Trigonal Rb2K2BeAs2 from first principles

Rb2K2BeAs2 was derived from Cs2K2BeAs2 (R-3m; itself a constructed crystal) by replacing Cs by Rb.

The DFT code relaxed the cell in HSE06, with the DFT code's soft PAW datasets, plane waves to 420 eV, Gaussian smearing of 0.02 eV. A copy was also relaxed with r2SCAN, LDA+SOC and the machine-learned potential PET-MAD-S 1.6.

Computing times, on virtual CPUs of a shared AMD EPYC server
Method | k-points | One run
HSE06 | 5×5×5 | 37 s on 4 CPUs
r2SCAN | 5×5×5 | 36 s on 1 CPU
LDA+SOC | 5×5×5 | 38 s on 1 CPU
HISS | 3×3×3 | 44 s on 1 CPU
PET-MAD-S 1.6 | n/a | under 1 s on 1 CPU
One run is the wall time to compute the 7-atom cell from scratch, at fixed geometry with those k-points, plus any analysis of its bands, orbitals and charges, which differs between methods. Semilocal runs correct the energies, forces and stresses of HISS for a coarse k-mesh, and a single run's time leaves them out.

{"space_group": "R-3m (No. 166, hexagonal axes)", "abc_angstrom": [5.771, 5.771, 26.876], "angles": [90, 90, 120], "sites": [["Be", "3a", 0, 0, 0], ["K", "6c", 0, 0, 0.3742], ["As", "6c", 0, 0, 0.0771], ["Rb", "6c", 0, 0, 0.2086]]}

Band gap (eV): HSE06 gives 1.35, r2SCAN gives 1.14, LDA+SOC gives 0.73
Formation energy (eV/atom): HSE06 gives −0.462, r2SCAN gives −0.551, LDA+SOC gives −0.416, PET-MAD-S 1.6 gives −0.547
Volume per atom (Å³): HSE06 gives 36.91, r2SCAN gives 36.62, LDA+SOC gives 33.43, PET-MAD-S 1.6 gives 36.26
Bulk modulus (GPa): PET-MAD-S 1.6 gives 17
Harmonic-mean electron mass (m_e): r2SCAN gives 0.285, LDA+SOC gives 0.249
Harmonic-mean hole mass (m_e): r2SCAN gives 1.86, LDA+SOC gives 1.48
Shear modulus (GPa): PET-MAD-S 1.6 gives 6
Debye temperature from elasticity (K): PET-MAD-S 1.6 gives 152

In HSE06 the gap is indirect.

At 0 K, HSE06 finds no imaginary vibration at the zone centre.